Relaxed structures: amorphous SiO2/HfO2 with an oxide layer of 50% Ge and 50% Sn

Each slab has the added oxide between SiO2 below and HfO2 above. Learned potentials melted, quenched and relaxed it. DFT then relaxed only its middle, for up to 12 steps.

A slab (Ge4Hf24O112Si24Sn4), relaxed in r2SCAN:
168
Lattice="10.5 0 0 0 10.5 0 0 0 29" pbc="T T F"
O 7.79 6.24 5.145
O 10.41 6.859 5.135
O 4.939 6.402 5.197
O 6.233 4.165 5.37
O 9.533 4.225 5.475
O 2.525 7.428 5.52
O 0.733 9.463 5.506
O 2.498 0.951 5.685
Si 6.339 5.727 5.7
Si 9.263 5.832 5.728
O 10.414 1.648 5.791
O 7.831 2.153 5.767
O 5.089 1.95 5.929
Si 0.988 7.881 5.855
Si 1.001 0.464 6.133
Si 6.422 2.822 6.237
Si 9.294 2.764 6.201
Si 3.802 6.824 6.312
Si 3.625 1.691 6.596
O 2.949 3.075 7.083
O 3.467 5.588 7.345
O 6.349 5.993 7.307
O 4.55 7.909 7.277
O 9.305 6.053 7.352
O 0.857 7.606 7.458
O 0.977 0.293 7.739
O 1.061 4.887 7.694
O 3.947 0.714 7.83
O 9.174 3.035 7.824
O 6.599 3.22 7.824
O 7.126 8.416 7.782
Si 2.572 4.368 7.957
Si 5.906 7.375 8.012
Si 0.24 6.236 8.088
O 9.079 9.995 8.47
O 6.504 0.295 8.575
Si 7.905 3.385 8.802
Si 7.565 9.588 8.801
Si 0.017 0.068 9.004
Si 4.951 0.424 9.012
O 2.947 3.965 9.462
O 7.78 4.837 9.484
O 6.005 6.937 9.585
O 0.165 6.414 9.677
O 10.381 1.44 9.856
O 4.827 1.735 9.919
O 4.462 9.621 9.867
O 8.011 2.379 10.075
O 0.678 9.573 10.063
Si 7.101 5.999 10.387
O 7.415 9.483 10.447
Si 9.281 1.883 10.944
O 8.379 6.874 10.879
Si 3.194 4.13 11.058
Si 9.96 6.664 11.117
O 3.562 5.669 11.24
Si 3.975 9.413 11.421
Si 4.832 1.669 11.523
O 2.525 8.742 11.582
Si 0.983 9.189 11.601
O 1.804 3.712 11.74
O 6.331 5.446 11.69
O 4.275 3.152 11.845
Si 7.34 10.396 11.797
O 8.823 0.623 11.909
O 6.325 1.167 11.92
O 0.003 7.958 11.903
O 3.9 0.428 12.049
O 9.846 2.945 11.973
O 10.334 5.456 12.094
O 4.998 8.402 12.155
Si 0.436 4.027 12.472
Sn 4.813 6.474 12.495
O 0.781 10.302 12.781
O 7.188 9.53 13.114
O 3.318 6.516 13.815
O 0.668 3.822 14.075
O 8.636 4.506 14.137
O 6.309 6.476 14.13
Sn 9.95 0.017 14.192
O 5.943 3.539 14.409
Ge 7.013 4.913 14.542
O 9.148 8.673 14.496
O 9.347 1.757 14.832
Hf 6.837 8.618 14.81
Ge 9.754 3.451 15.033
O 4.984 8.445 15.546
Sn 3.769 6.918 15.633
O 0.239 9.919 15.996
O 7.351 10.116 15.96
O 4.077 1.63 16.162
Sn 5.288 3.174 16.235
O 7.923 7.436 16.219
Ge 9.728 8.319 16.163
O 4.261 5.088 16.263
O 7.134 4.811 16.362
O 0.154 6.886 16.503
O 9.944 3.947 16.7
Ge 7.391 6.208 17.364
O 2.901 7.033 17.439
O 6.409 1.869 17.483
Hf 3.728 0.463 17.689
O 1.867 1.574 17.745
Hf 7.402 0.151 17.831
O 9.267 9.051 17.812
O 9.184 1.251 17.878
Hf 0.305 5.357 17.857
O 2.202 9.559 17.897
O 2.108 4.44 18.028
Hf 0.434 0.207 18.137
O 5.343 3.951 18.091
O 5.477 9.81 18.087
O 5.922 6.695 18.186
Hf 3.945 5.372 18.363
O 8.74 6.177 18.499
O 3.953 1.662 19.245
O 0.609 6.841 19.302
Hf 2.267 8.091 19.298
Hf 2.054 2.821 19.356
Hf 5.465 8.293 19.438
Hf 9.078 2.54 19.499
Hf 5.855 2.599 19.473
Hf 9.347 7.92 19.498
O 0.134 4.059 19.637
O 7.392 1.268 19.745
O 3.893 6.892 19.728
O 7.438 8.894 19.736
O 0.389 1.524 19.769
O 0.368 9.327 19.836
O 7.46 3.878 19.879
O 3.727 4.097 19.979
O 3.801 9.388 19.95
O 2.111 2.882 21.542
O 5.609 2.88 21.542
O 9.11 2.881 21.544
O 2.108 8.131 21.544
O 5.61 8.131 21.546
O 9.11 8.131 21.546
O 2.111 0.156 21.738
O 5.612 0.156 21.738
O 9.11 0.155 21.743
O 2.113 5.407 21.735
O 5.609 5.406 21.739
O 9.111 5.404 21.742
Hf 0.361 4.293 22.026
Hf 3.861 4.292 22.027
Hf 7.359 4.293 22.027
Hf 0.36 9.542 22.03
Hf 3.86 9.543 22.027
Hf 7.36 9.542 22.032
Hf 2.112 1.629 23.125
Hf 5.611 1.627 23.126
Hf 9.11 1.627 23.127
Hf 2.112 6.876 23.126
Hf 5.61 6.877 23.128
Hf 9.111 6.877 23.128
O 0.361 2.919 23.497
O 3.86 2.92 23.499
O 7.356 2.919 23.498
O 0.36 8.167 23.5
O 3.857 8.17 23.497
O 7.36 8.169 23.503
O 0.361 0.479 23.553
O 3.862 0.48 23.552
O 7.359 0.48 23.557
O 0.363 5.727 23.551
O 3.861 5.729 23.555
O 7.359 5.73 23.552

A slab (Ge4Hf24O112Si24Sn4), relaxed in r2SCAN:
168
Lattice="10.5 0 0 0 10.5 0 0 0 29" pbc="T T F"
O 7.074 5.351 5.125
O 8.519 3.264 5.196
O 4.987 6.878 5.285
O 9.658 9.838 5.317
O 0.181 1.954 5.465
O 0.359 4.674 5.477
O 10.15 7.222 5.488
O 5.812 2.971 5.563
O 3.707 4.437 5.6
O 2.232 6.563 5.555
O 7.643 7.976 5.566
Si 7.146 3.866 5.794
Si 6.57 6.749 5.776
Si 9.993 3.36 5.888
Si 3.713 6.039 5.948
Si 9.18 8.419 5.992
Si 0.029 0.477 6.116
Si 0.732 6.16 6.056
O 3.584 1.677 6.208
Si 4.358 3.107 6.297
O 1.559 10.446 6.324
Si 2.772 0.63 7.167
O 7.267 3.893 7.418
O 6.54 6.491 7.364
O 9.819 3.483 7.499
O 9.779 0.637 7.561
O 3.912 6.239 7.552
O 9.44 8.628 7.611
O 0.684 6.24 7.687
O 3.672 9.899 7.768
O 4.418 3.445 7.867
O 2.139 1.494 8.395
Si 8.556 4.02 8.373
Si 5.299 6.483 8.376
O 6.375 9.899 8.383
Si 9.726 9.904 8.637
O 8.817 5.601 8.696
Si 4.873 9.454 8.725
Si 10.319 6.139 9.055
O 4.893 7.885 9.069
O 0.737 9.937 9.285
Si 4.523 3.945 9.373
O 5.452 5.289 9.458
Si 1.477 0.81 9.738
O 8.278 3.275 9.789
O 3.063 4.294 9.923
O 8.789 10.254 9.857
O 0.628 5.105 10.003
O 9.948 7.35 10.086
O 5.129 2.767 10.288
O 7.302 7.606 10.324
Sn 7.052 9.555 10.269
O 4.9 10.043 10.314
O 0.541 1.866 10.522
O 2.616 0.453 10.811
Si 1.955 4.907 10.899
Si 8.642 7.085 11.072
Ge 8.287 3.843 11.452
O 8.499 5.554 11.55
O 2.503 6.266 11.572
Si 3.869 10.343 11.585
Si 0.545 2.561 11.991
O 1.587 3.805 12.022
Sn 5.192 2.694 12.225
O 7.104 9.99 12.178
O 9.575 3.098 12.327
O 8.842 7.974 12.404
O 3.521 9.007 12.353
O 6.97 3.375 12.482
O 4.556 0.9 12.581
Sn 3.345 7.213 13.022
O 0.976 1.551 13.176
Si 7.972 9.082 13.214
O 4.083 3.783 13.375
O 5.06 6.706 13.752
O 9.066 9.97 13.995
O 6.96 8.418 14.278
O 2.163 7.433 14.537
Si 3.873 3.596 14.984
Si 5.924 7.398 14.962
Sn 1.3 1.567 15.074
O 3.123 2.178 15.303
O 3.056 4.898 15.484
Si 9.509 10.053 15.544
O 0.651 10.326 15.634
O 5.316 3.528 15.696
O 0.427 5.776 15.749
O 8.635 4.091 15.797
O 6.681 6.229 15.784
Ge 2.101 6.304 15.851
O 8.918 1.041 15.994
O 4.969 8.152 16.039
O 0.735 2.96 16.433
Ge 10.171 4.408 16.444
O 8.989 8.78 16.371
Hf 6.819 4.427 16.517
O 2.49 7.081 17.364
Ge 8.422 1.379 17.624
O 7.221 2.647 17.751
Hf 4.596 8.41 17.948
O 7.702 10.355 18.078
O 10.169 4.424 18.226
O 10.085 7.024 18.34
Hf 8.565 8.399 18.33
O 5.066 10.334 18.303
O 2.84 4.034 18.405
O 6.547 4.971 18.447
O 10.317 9.543 18.444
O 9.903 1.729 18.55
O 2.856 9.381 18.464
Hf 1.195 3.003 18.683
O 6.511 8.045 18.742
Hf 1.281 8.146 18.783
O 4.385 6.788 19.384
O 1.708 1.325 19.616
Hf 6.639 3.074 19.734
Hf 3.522 0.299 19.808
Hf 6.536 10.429 19.823
Hf 3.095 5.316 19.884
Hf 9.931 5.626 19.898
Hf 10.192 0.254 19.988
O 5.136 1.607 20.018
Hf 6.367 6.236 19.961
O 1.424 6.562 20.022
O 8.291 6.806 19.995
O 7.802 1.517 20.071
O 8.463 9.468 20.348
O 1.146 4.073 20.392
O 8.238 4.218 20.425
O 4.977 4.399 20.435
O 1.221 9.399 20.479
O 4.806 9.375 20.527
O 3.069 0.17 22.057
O 6.574 0.167 22.056
O 10.071 0.17 22.06
O 3.068 5.421 22.058
O 6.573 5.417 22.054
O 10.074 5.418 22.054
O 6.572 2.89 22.247
O 6.573 8.139 22.25
O 3.072 2.891 22.253
O 10.073 2.89 22.256
O 3.071 8.143 22.256
O 10.071 8.141 22.25
Hf 1.323 4.006 22.542
Hf 4.822 4.005 22.538
Hf 8.323 4.004 22.537
Hf 1.32 9.257 22.542
Hf 4.823 9.255 22.539
Hf 8.322 9.256 22.541
Hf 3.072 1.419 23.642
Hf 6.572 1.419 23.64
Hf 10.071 1.419 23.646
Hf 3.071 6.669 23.644
Hf 6.572 6.667 23.64
Hf 10.071 6.668 23.64
O 1.321 0.124 24.017
O 4.821 0.122 24.011
O 8.322 0.124 24.016
O 1.32 5.374 24.017
O 4.824 5.372 24.012
O 8.323 5.373 24.01
O 1.322 2.567 24.07
O 4.823 2.564 24.065
O 8.318 2.567 24.067
O 1.319 7.816 24.068
O 4.823 7.814 24.066
O 8.321 7.815 24.067

A slab (Ge4Hf24O112Si24Sn4), relaxed in r2SCAN:
168
Lattice="10.5 0 0 0 10.5 0 0 0 29" pbc="T T F"
O 1.726 0.815 5.158
O 8.563 4.352 5.212
O 8.873 7.211 5.291
O 9.904 9.843 5.279
O 4.494 1.259 5.357
O 7.326 1.817 5.482
O 9.898 2.016 5.516
O 2.766 3.223 5.539
Si 0.227 0.651 5.82
O 5.592 3.574 5.763
O 6.58 5.995 5.82
Si 2.967 1.622 5.85
Si 8.563 2.838 5.897
Si 8.208 5.837 5.868
Si 5.797 2.002 6.025
O 1.761 5.754 6.044
Si 9.53 8.482 6.107
Si 2.728 4.519 6.493
Si 5.654 4.928 6.629
O 0.451 7.987 6.661
O 4.114 5.325 6.754
Si 1.43 6.865 7.195
O 8.553 8.902 7.32
O 0.432 0.506 7.436
O 2.876 1.287 7.444
O 8.64 5.703 7.439
O 8.455 3.114 7.511
O 5.712 1.647 7.596
O 2.737 7.598 7.825
O 2.188 3.916 7.908
O 6.353 4.644 8.075
Si 7.969 4.474 8.285
Si 1.719 0.686 8.419
O 0.811 6.047 8.447
O 6.681 10.021 8.738
Si 8.082 9.222 8.818
Si 6.179 1.036 8.97
O 2.312 9.831 9.013
Si 1.488 4.736 9.104
Si 2.855 8.363 9.245
O 7.444 1.869 9.564
O 9.065 10.292 9.578
O 1.411 1.528 9.738
O 0.34 3.829 9.776
O 4.396 8.283 9.782
O 8.184 4.516 9.877
O 8.043 8.039 9.897
O 5.071 0.96 10.155
O 2.61 5.185 10.192
O 1.93 7.701 10.417
Si 8.4 0.947 10.502
Si 0.534 2.476 10.678
O 9.656 1.728 11.105
Si 2.446 6.408 11.261
Si 4.846 8.035 11.333
Si 8.298 4.807 11.472
Si 7.894 7.729 11.498
O 7.264 0.374 11.575
Si 5.6 0.476 11.617
O 6.308 7.459 11.643
O 8.677 6.355 11.659
O 3.858 6.88 11.905
O 1.394 2.925 11.995
O 4.904 9.54 12.016
O 9.556 4.058 12.137
O 6.964 4.34 12.306
O 1.379 5.899 12.358
O 5.152 1.569 12.716
Ge 0.658 4.35 12.718
O 8.463 8.684 12.701
O 2.954 8.538 13.863
Ge 6.93 4.482 14.085
O 8.442 5.38 14.284
Ge 5.66 1.427 14.382
O 0.579 4.334 14.417
O 6.372 10.234 14.365
Sn 8.192 9.417 14.506
O 6.674 2.791 14.747
O 5.602 5.382 14.787
Si 1.783 8.322 14.999
Sn 4.458 9.24 14.997
O 0.838 9.638 14.976
O 0.767 7.081 15.119
O 8.944 0.543 15.281
O 4.302 0.743 15.312
O 5.777 7.928 15.561
Hf 9.541 6.214 15.689
O 0.959 2.153 15.842
Si 0.978 3.772 15.889
O 8.601 8.103 15.946
Sn 0.186 0.427 16.26
O 2.373 4.434 16.311
Ge 5.952 6.287 16.324
O 2.887 8.444 16.27
O 7.49 5.275 16.574
O 10.228 4.548 16.68
O 4.635 5.95 17.53
O 9.421 6.571 17.897
O 6.692 7.164 17.876
O 9.56 10.167 17.855
O 1.576 10.371 17.857
O 4.272 2.93 18.004
O 9.54 2.671 18.063
O 7.051 2.867 18.129
Hf 8.457 4.439 18.121
O 4.14 10.109 18.103
O 7.007 10.067 18.094
Hf 3.024 4.672 18.187
O 1.926 6.585 18.216
Hf 8.285 8.342 18.215
O 1.797 2.888 18.272
Hf 2.948 8.386 18.319
Hf 8.208 1.216 18.545
Sn 3.099 1.323 18.472
Hf 5.712 6.448 19.521
Hf 0.377 6.467 19.52
Hf 0.382 2.966 19.644
Hf 5.613 3.054 19.565
O 4.495 8.107 19.553
Hf 5.628 9.968 19.587
Hf 0.362 10.062 19.628
O 9.79 4.727 19.673
O 9.772 8.303 19.669
O 4.506 4.794 19.779
O 7.103 4.851 19.821
O 4.554 1.274 19.924
O 9.685 1.178 20.001
O 1.758 4.761 19.997
O 7.067 8.283 20.041
O 1.79 8.491 19.97
O 1.779 1.166 20.087
O 6.999 1.218 20.112
O 0.644 3.018 21.694
O 5.894 3.018 21.701
O 0.642 6.52 21.696
O 5.892 6.521 21.701
O 0.641 10.018 21.695
O 5.89 10.019 21.701
O 3.173 3.019 21.894
O 8.421 3.02 21.898
O 3.171 6.519 21.895
O 8.419 6.522 21.899
O 3.17 10.019 21.895
O 8.419 10.02 21.898
Hf 2.059 1.27 22.178
Hf 7.308 1.27 22.186
Hf 2.06 4.767 22.179
Hf 7.309 4.77 22.185
Hf 2.058 8.269 22.179
Hf 7.306 8.271 22.188
Hf 4.644 3.018 23.285
Hf 9.897 3.019 23.282
Hf 4.642 6.518 23.285
Hf 9.895 6.52 23.282
Hf 4.641 10.019 23.285
Hf 9.895 10.019 23.282
O 0.691 4.767 23.65
O 0.69 1.27 23.65
O 3.497 1.27 23.708
O 5.939 1.269 23.658
O 8.75 1.27 23.711
O 3.498 4.769 23.709
O 5.939 4.768 23.655
O 8.751 4.772 23.71
O 0.69 8.27 23.653
O 3.497 8.269 23.707
O 5.938 8.269 23.66
O 8.75 8.271 23.711

A slab (Ge4Hf24O112Si24Sn4), relaxed in r2SCAN:
168
Lattice="10.5 0 0 0 10.5 0 0 0 29" pbc="T T F"
O 9.453 1.031 5.183
O 2.692 1.472 5.195
O 0.976 9.902 5.175
O 3.265 4.152 5.418
O 4.354 6.725 5.441
O 9.105 8.671 5.381
O 3.424 9.337 5.368
O 8.498 3.562 5.564
Si 9.963 10.041 5.694
O 0.69 3.065 5.813
Si 2.359 10.477 5.79
Si 2.338 2.895 5.945
O 5.934 4.643 5.853
O 8.193 6.123 5.908
Si 9.647 2.476 5.978
Si 4.397 5.188 6.056
Si 4.208 8.184 6.188
Si 7.524 4.675 6.293
Si 8.807 7.499 6.515
O 5.645 8.907 6.466
O 9.979 10.101 7.316
O 2.252 0.192 7.422
O 10.143 7.243 7.378
O 9.347 2.107 7.541
O 2.799 2.696 7.502
O 3.351 7.867 7.541
O 3.961 5.355 7.624
O 7.769 8.031 7.621
O 7.481 0.161 7.668
Si 6.704 9.219 7.651
O 7.533 4.379 7.879
Si 9.003 0.622 8.098
Si 2.952 1.328 8.366
Si 3.072 6.487 8.376
O 1.5 6.109 8.51
O 4.458 0.77 8.63
Si 10.454 6.383 8.728
O 9.71 4.939 8.992
O 5.905 8.859 9.003
Si 8.124 4.672 9.362
O 1.847 1.556 9.499
O 9.586 0.769 9.617
O 3.657 6.666 9.873
O 10.061 7.278 10.028
O 7.714 6.063 10.124
Si 4.888 0.872 10.253
Si 0.529 1.107 10.324
O 7.583 3.513 10.397
Si 6.362 8.982 10.541
O 5.199 2.414 10.583
O 6.208 0.081 10.757
Si 8.678 7.159 10.875
O 7.879 8.565 10.852
O 0.968 10.214 11.013
O 3.639 0.268 11.074
Si 3.881 7.382 11.289
O 0.51 2.365 11.363
O 5.33 8.095 11.39
Si 6.376 3.123 11.454
O 2.682 8.394 11.624
Si 2.386 9.969 11.728
O 5.673 4.418 12.111
O 8.986 6.809 12.422
O 3.865 6.293 12.478
O 9.437 4.079 12.595
O 9.161 1.339 12.664
O 6.757 2.164 12.716
Si 10.162 2.619 12.697
O 2.174 0.024 13.229
Si 4.98 5.372 13.2
Ge 9.658 5.588 13.464
Si 7.829 1.277 13.573
O 0.831 5.888 13.831
O 4.673 9.632 13.879
O 7.476 10.223 13.868
O 6.154 6.168 13.956
O 0.411 2.601 14.152
O 3.949 4.702 14.306
Ge 3.424 0.237 14.407
O 3.896 1.898 14.514
O 8.226 2.064 14.965
O 8.853 5.566 15.013
Hf 2.32 5.973 15.08
Sn 6.198 9.336 15.055
O 3.722 7.412 15.323
Ge 9.891 2.222 15.556
Sn 7.043 5.768 15.677
Sn 4.057 3.306 15.824
O 2.72 10.191 15.912
O 5.898 4.162 16.201
O 6.624 7.716 16.186
O 5.821 0.289 16.287
O 10.414 0.756 16.317
O 2.354 4.316 16.276
O 1.465 7.446 16.362
Ge 2.944 8.53 16.467
O 10.011 3.418 16.786
O 4.504 2.524 17.689
O 4.316 8.718 17.676
O 7.354 5.694 17.799
O 10.056 5.869 17.995
Hf 0.699 0.36 18.051
O 1.701 2.216 18.11
O 7.18 2.341 18.128
Hf 0.827 4.167 18.105
O 4.857 5.842 18.127
O 9.948 9.132 18.073
O 1.982 9.229 18.075
Hf 6.03 0.671 18.174
O 2.051 5.845 18.295
Sn 5.923 7.563 18.298
O 6.991 9.341 18.282
Hf 5.941 4.069 18.351
Hf 0.674 7.486 18.43
O 4.452 0.515 19.409
O 9.715 0.752 19.365
Hf 3.167 2.267 19.52
O 9.776 3.895 19.53
Hf 8.675 5.764 19.494
Hf 3.346 9.254 19.619
Hf 8.583 9.273 19.556
Hf 8.519 2.327 19.651
Hf 3.453 5.784 19.656
O 4.491 3.94 19.776
O 7.255 7.415 19.898
O 9.722 7.493 19.929
O 4.554 7.617 19.928
O 1.978 0.484 20.027
O 1.977 3.981 20.007
O 7.233 4.138 20.008
O 7.255 0.579 20.059
O 1.975 7.613 20.072
O 3.124 2.288 21.694
O 8.375 2.288 21.696
O 3.124 5.782 21.692
O 8.373 5.784 21.697
O 3.122 9.287 21.69
O 8.371 9.285 21.695
O 0.596 2.291 21.89
O 5.846 2.283 21.884
O 0.594 5.786 21.888
O 5.845 5.78 21.889
O 0.594 9.287 21.89
O 5.844 9.282 21.886
Hf 1.71 0.538 22.176
Hf 6.961 0.533 22.177
Hf 1.713 4.039 22.178
Hf 6.963 4.032 22.177
Hf 1.708 7.536 22.174
Hf 6.959 7.532 22.178
Hf 4.378 2.282 23.278
Hf 9.627 2.287 23.281
Hf 4.375 5.78 23.278
Hf 9.626 5.784 23.281
Hf 4.372 9.281 23.275
Hf 9.623 9.285 23.28
O 3.08 0.533 23.649
O 3.078 7.537 23.645
O 0.271 0.537 23.702
O 5.522 0.532 23.699
O 8.329 0.536 23.652
O 0.275 4.038 23.707
O 3.083 4.036 23.654
O 5.525 4.029 23.703
O 8.332 4.036 23.654
O 0.271 7.534 23.703
O 5.519 7.53 23.701
O 8.328 7.539 23.652

A slab (Ge4Hf24O112Si24Sn4), relaxed in r2SCAN:
168
Lattice="10.5 0 0 0 10.5 0 0 0 29" pbc="T T F"
O 9.097 1.572 5.075
O 8.231 4.339 5.164
O 7.171 6.848 5.165
O 8.261 9.441 5.221
O 0.413 10.182 5.465
Si 9.341 0.075 5.726
O 5.529 4.785 5.836
Si 7.1 5.345 5.846
O 3.192 10.084 5.816
Si 8.939 3.014 5.867
Si 7.196 8.347 5.853
O 5.653 8.899 5.871
O 5.599 0.946 6.05
O 2.897 3.779 6.288
O 10.487 3.394 6.378
Si 4.717 10.113 6.436
Si 1.708 10.411 6.448
O 1.726 1.472 6.887
O 7.702 2.66 6.891
Si 4.393 4.19 6.894
Si 1.526 3.075 6.952
Si 6.295 1.896 7.188
O 9.164 0.213 7.344
O 7.541 5.536 7.405
O 7.702 8.119 7.383
O 5.116 2.912 7.59
O 1.435 9.415 7.705
O 4.487 10.1 8.045
O 4.138 5.215 8.127
Si 7.386 6.855 8.349
O 6.744 0.899 8.379
O 1.603 3.578 8.485
Si 8.28 0.438 8.664
O 5.848 6.997 8.848
Si 1.385 9.254 9.315
O 9.192 1.567 9.408
O 8.539 6.939 9.421
O 10.313 5.197 9.478
Si 4.942 5.748 9.457
O 0.577 7.869 9.531
Si 4.298 9.902 9.646
O 8.162 9.657 9.653
O 2.904 9.083 9.845
Si 1.01 4.175 9.859
O 5.82 4.498 10.045
Si 10.04 6.721 9.971
O 0.728 0.062 10.084
O 5.581 9.117 10.197
Si 10.362 1.37 10.511
O 4.201 0.737 10.586
O 0.624 2.809 10.711
O 1.94 5.156 10.714
O 4.149 6.246 10.787
Si 7.045 9.319 10.8
O 7.422 2.712 11.03
Si 6.717 4.144 11.339
O 7.773 5.328 11.483
O 9.835 6.886 11.569
O 7.394 7.998 11.628
O 7.031 0.154 11.713
Si 3.061 5.576 11.842
O 9.489 1.191 11.911
Si 7.884 1.481 11.95
Si 8.293 6.723 12.065
Si 3.892 0.702 12.201
O 2.429 1.328 12.423
O 3.438 4.172 12.543
O 4.014 9.652 12.678
O 6.067 3.955 12.819
O 2.755 6.754 13.034
O 4.959 1.576 13.087
Sn 1.927 3.003 13.308
O 0.901 4.667 13.255
O 7.553 1.909 13.522
Si 5.993 2.62 13.722
O 8.281 6.659 13.662
O 8.991 9.553 13.756
Sn 3.578 8.478 14.169
O 0.48 1.771 14.33
Ge 9.034 7.968 14.508
Hf 9.227 0.755 14.743
Sn 1.519 5.856 14.72
O 0.238 7.559 14.765
O 5.135 7.728 15.117
O 2.353 9.862 15.125
O 2.742 2.718 15.153
O 5.823 2.878 15.307
O 3.274 5.239 15.644
O 2.525 7.494 15.693
O 0.133 4.887 15.787
O 7.552 0.407 15.912
Sn 1.727 1.095 15.858
O 8.255 8.036 16.027
O 10.407 10.274 16.006
O 8.972 2.689 16.127
Hf 1.009 8.626 16.487
Hf 7.118 2.298 16.728
Hf 6.802 9.126 16.77
O 4.701 9.52 16.844
Ge 10.359 3.634 16.928
Hf 3.505 3.705 16.898
Hf 4.334 6.863 16.862
O 3.334 1.532 17.237
O 0.615 1.992 17.357
O 4.897 5.029 17.558
O 1.798 4.193 17.737
O 0.303 7.303 17.759
O 6.065 7.467 17.827
Ge 4.305 0.269 17.968
O 5.94 1.041 18.048
O 1.568 9.916 17.971
O 7.036 3.625 18.1
O 9.781 4.439 18.4
O 3.108 7.436 18.369
O 7.693 9.404 18.476
Ge 10.115 6.129 18.833
Hf 0.315 0.815 19.138
O 8.925 1.16 19.125
O 3.777 3.613 19.282
Hf 5.726 4.229 19.422
O 8.69 6.77 19.51
O 3.68 10.171 19.487
Hf 7.006 7.738 19.642
Hf 2.381 8.724 19.632
Hf 1.929 4.101 19.746
Hf 7.111 0.691 19.783
O 0.91 2.461 20.127
O 0.894 5.897 20.085
O 5.913 6.064 20.208
O 0.628 9.601 20.223
O 6.104 2.416 20.283
O 6.13 9.503 20.318
O 2.051 0.78 21.872
O 7.303 0.787 21.878
O 2.054 4.284 21.873
O 7.304 4.277 21.878
O 2.053 7.781 21.877
O 7.303 7.782 21.878
O 4.776 0.783 22.068
O 10.024 0.781 22.067
O 4.776 4.281 22.071
O 10.026 4.283 22.07
O 4.777 7.781 22.072
O 10.024 7.782 22.071
Hf 0.64 2.532 22.354
Hf 5.893 2.532 22.364
Hf 0.641 6.033 22.359
Hf 5.89 6.031 22.361
Hf 0.641 9.532 22.358
Hf 5.89 9.533 22.359
Hf 3.304 0.78 23.457
Hf 8.556 0.781 23.462
Hf 3.304 4.28 23.46
Hf 8.556 4.281 23.462
Hf 3.305 7.78 23.461
Hf 8.555 7.781 23.461
O 2.01 2.533 23.827
O 7.261 2.535 23.841
O 2.01 6.032 23.834
O 7.261 6.033 23.834
O 2.01 9.536 23.832
O 7.26 9.535 23.832
O 4.451 2.529 23.886
O 9.704 2.53 23.883
O 4.452 6.03 23.886
O 9.702 6.031 23.885
O 4.451 9.531 23.883
O 9.702 9.532 23.885
